Relaxed structures: PdPtSb2

In PdPtSb2, one Sb atom in 18 was replaced by Si or Sn. All runs used one cell of 36 atoms, in which the atoms and the lattice relaxed.

PdPtSb2 (P-3m1), relaxed in r2SCAN:
{"group": "P-3m1", "cell": {"a": 4.133, "c": 5.619}, "sites": [["Pd", "1a", 0, 0, 0], ["Pt", "1b", 0, 0, 0.5], ["Sb", "2d", "1/3", "2/3", 0.7409]]}

PdPtSb2 (P-3m1), relaxed in PBEsol:
{"group": "P-3m1", "cell": {"a": 4.127, "c": 5.526}, "sites": [["Pd", "1a", 0, 0, 0], ["Pt", "1b", 0, 0, 0.5], ["Sb", "2d", "1/3", "2/3", 0.7439]]}

PdPtSb2 (P-3m1), relaxed in HISS:
{"group": "P-3m1", "cell": {"a": 4.08, "c": 5.643}, "sites": [["Pd", "1a", 0, 0, 0], ["Pt", "1b", 0, 0, 0.5], ["Sb", "2d", "1/3", "2/3", 0.7366]]}

PdPtSb2 (P-3m1), relaxed in HSE06:
{"group": "P-3m1", "cell": {"a": 4.099, "c": 5.642}, "sites": [["Pd", "1a", 0, 0, 0], ["Pt", "1b", 0, 0, 0.5], ["Sb", "2d", "1/3", "2/3", 0.7394]]}

Si substituting for Sb in PdPtSb2 (P-3m1), 1 in 18, relaxed in r2SCAN:
{"group": "R3m", "cell": {"a": 12.281, "c": 16.972}, "sites": [["Pd", "9b", 0.0824, 0.1649, 0.8964], ["Pd", "9b", 0.1028, 0.5514, 0.8881], ["Pd", "9b", 0.1108, 0.5554, 0.2194], ["Pt", "9b", 0.1051, 0.5525, 0.3905], ["Pt", "9b", 0.1056, 0.2113, 0.0562], ["Pt", "9b", 0.1103, 0.2205, 0.3853], ["Sb", "3a", 0, 0, 0.304], ["Sb", "3a", 0, 0, 0.6424], ["Sb", "9b", 0.2207, 0.4414, 0.8072], ["Sb", "9b", 0.2209, 0.1104, 0.4669], ["Sb", "9b", 0.222, 0.4439, 0.4641], ["Sb", "18c", 0.0075, 0.3401, 0.6388], ["Si", "3a", 0, 0, 0.9983]]}

Si substituting for Sb in PdPtSb2 (P-3m1), 1 in 18, relaxed in PBEsol:
{"group": "R3m", "cell": {"a": 12.247, "c": 16.716}, "sites": [["Pd", "9b", 0.0827, 0.1654, 0.8956], ["Pd", "9b", 0.103, 0.5515, 0.8885], ["Pd", "9b", 0.1108, 0.5554, 0.2196], ["Pt", "9b", 0.1048, 0.5524, 0.3902], ["Pt", "9b", 0.1057, 0.2114, 0.0569], ["Pt", "9b", 0.1101, 0.2203, 0.3854], ["Sb", "3a", 0, 0, 0.3031], ["Sb", "3a", 0, 0, 0.6413], ["Sb", "9b", 0.2199, 0.4398, 0.8092], ["Sb", "9b", 0.2211, 0.1106, 0.4678], ["Sb", "9b", 0.2215, 0.4429, 0.4639], ["Sb", "18c", 0.0081, 0.3414, 0.6376], ["Si", "3a", 0, 0, 0.9989]]}

Si substituting for Sb in PdPtSb2 (P-3m1), 1 in 18, relaxed in HISS:
{"group": "R3m", "cell": {"a": 12.162, "c": 16.938}, "sites": [["Pd", "9b", 0.0838, 0.1677, 0.8957], ["Pd", "9b", 0.1017, 0.5508, 0.8879], ["Pd", "9b", 0.1102, 0.2205, 0.5532], ["Pt", "9b", 0.1051, 0.5526, 0.391], ["Pt", "9b", 0.1065, 0.2129, 0.0556], ["Pt", "9b", 0.1108, 0.2216, 0.3855], ["Sb", "3a", 0, 0, 0.3052], ["Sb", "3a", 0, 0, 0.6456], ["Sb", "9b", 0.2206, 0.1103, 0.4654], ["Sb", "9b", 0.2214, 0.4428, 0.8058], ["Sb", "9b", 0.2219, 0.4438, 0.4641], ["Sb", "18c", 0.0073, 0.3394, 0.6399], ["Si", "3a", 0, 0, 0.9976]]}

Si substituting for Sb in PdPtSb2 (P-3m1), 1 in 18, relaxed in HSE06:
{"group": "R3m", "cell": {"a": 12.212, "c": 16.949}, "sites": [["Pd", "9b", 0.0832, 0.1665, 0.8959], ["Pd", "9b", 0.1016, 0.5508, 0.888], ["Pd", "9b", 0.1106, 0.2212, 0.553], ["Pt", "9b", 0.1048, 0.5524, 0.3908], ["Pt", "9b", 0.106, 0.212, 0.056], ["Pt", "9b", 0.1106, 0.2212, 0.3853], ["Sb", "3a", 0, 0, 0.3041], ["Sb", "3a", 0, 0, 0.644], ["Sb", "9b", 0.2206, 0.1103, 0.4661], ["Sb", "9b", 0.2209, 0.4419, 0.8072], ["Sb", "9b", 0.2218, 0.4435, 0.4641], ["Sb", "18c", 0.0077, 0.3401, 0.639], ["Si", "3a", 0, 0, 0.9978]]}

Sn substituting for Sb in PdPtSb2 (P-3m1), 1 in 18, relaxed in r2SCAN:
{"group": "R3m", "cell": {"a": 12.394, "c": 16.844}, "sites": [["Pd", "9b", 0.11, 0.555, 0.8885], ["Pd", "9b", 0.1107, 0.2214, 0.5558], ["Pd", "9b", 0.1108, 0.5554, 0.5557], ["Pt", "9b", 0.1106, 0.5553, 0.3894], ["Pt", "9b", 0.1109, 0.2218, 0.0552], ["Pt", "9b", 0.1109, 0.5555, 0.0554], ["Sb", "3a", 0, 0, 0.3082], ["Sb", "3a", 0, 0, 0.6426], ["Sb", "9b", 0.221, 0.1105, 0.135], ["Sb", "9b", 0.2213, 0.1107, 0.4697], ["Sb", "9b", 0.222, 0.111, 0.8035], ["Sb", "18c", 0.0007, 0.3337, 0.6419], ["Sn", "3a", 0, 0, 0.9729]]}

Sn substituting for Sb in PdPtSb2 (P-3m1), 1 in 18, relaxed in PBEsol:
{"group": "R3m", "cell": {"a": 12.374, "c": 16.571}, "sites": [["Pd", "9b", 0.1101, 0.555, 0.8886], ["Pd", "9b", 0.1104, 0.5552, 0.5556], ["Pd", "9b", 0.1108, 0.2216, 0.5557], ["Pt", "9b", 0.1105, 0.5553, 0.3893], ["Pt", "9b", 0.1108, 0.5554, 0.0554], ["Pt", "9b", 0.1108, 0.2217, 0.0553], ["Sb", "3a", 0, 0, 0.3072], ["Sb", "3a", 0, 0, 0.6415], ["Sb", "9b", 0.2211, 0.1106, 0.1363], ["Sb", "9b", 0.2215, 0.1108, 0.4705], ["Sb", "9b", 0.222, 0.111, 0.8044], ["Sb", "18c", 0.0006, 0.3337, 0.6409], ["Sn", "3a", 0, 0, 0.9724]]}

Sn substituting for Sb in PdPtSb2 (P-3m1), 1 in 18, relaxed in HISS:
{"group": "R3m", "cell": {"a": 12.226, "c": 16.932}, "sites": [["Pd", "9b", 0.1095, 0.5548, 0.8889], ["Pd", "9b", 0.11, 0.555, 0.5555], ["Pd", "9b", 0.1111, 0.2222, 0.5557], ["Pt", "9b", 0.1108, 0.5554, 0.722], ["Pt", "9b", 0.111, 0.5555, 0.0556], ["Pt", "9b", 0.1111, 0.2222, 0.7223], ["Sb", "3a", 0, 0, 0.3092], ["Sb", "3a", 0, 0, 0.6433], ["Sb", "9b", 0.221, 0.1105, 0.1337], ["Sb", "9b", 0.221, 0.1105, 0.4687], ["Sb", "9b", 0.2214, 0.1107, 0.8022], ["Sb", "18c", 0.0009, 0.3341, 0.6434], ["Sn", "3a", 0, 0, 0.9734]]}

Sn substituting for Sb in PdPtSb2 (P-3m1), 1 in 18, relaxed in HSE06:
{"group": "R3m", "cell": {"a": 12.279, "c": 16.943}, "sites": [["Pd", "9b", 0.1094, 0.5547, 0.5555], ["Pd", "9b", 0.1096, 0.5548, 0.8888], ["Pd", "9b", 0.1108, 0.2216, 0.5558], ["Pt", "9b", 0.1108, 0.5554, 0.0555], ["Pt", "9b", 0.1109, 0.5555, 0.3892], ["Pt", "9b", 0.111, 0.222, 0.0552], ["Sb", "3a", 0, 0, 0.3085], ["Sb", "3a", 0, 0, 0.6428], ["Sb", "9b", 0.2209, 0.1104, 0.1346], ["Sb", "9b", 0.2212, 0.1106, 0.4693], ["Sb", "9b", 0.2216, 0.1108, 0.8033], ["Sb", "18c", 0.0008, 0.3339, 0.6424], ["Sn", "3a", 0, 0, 0.9725]]}
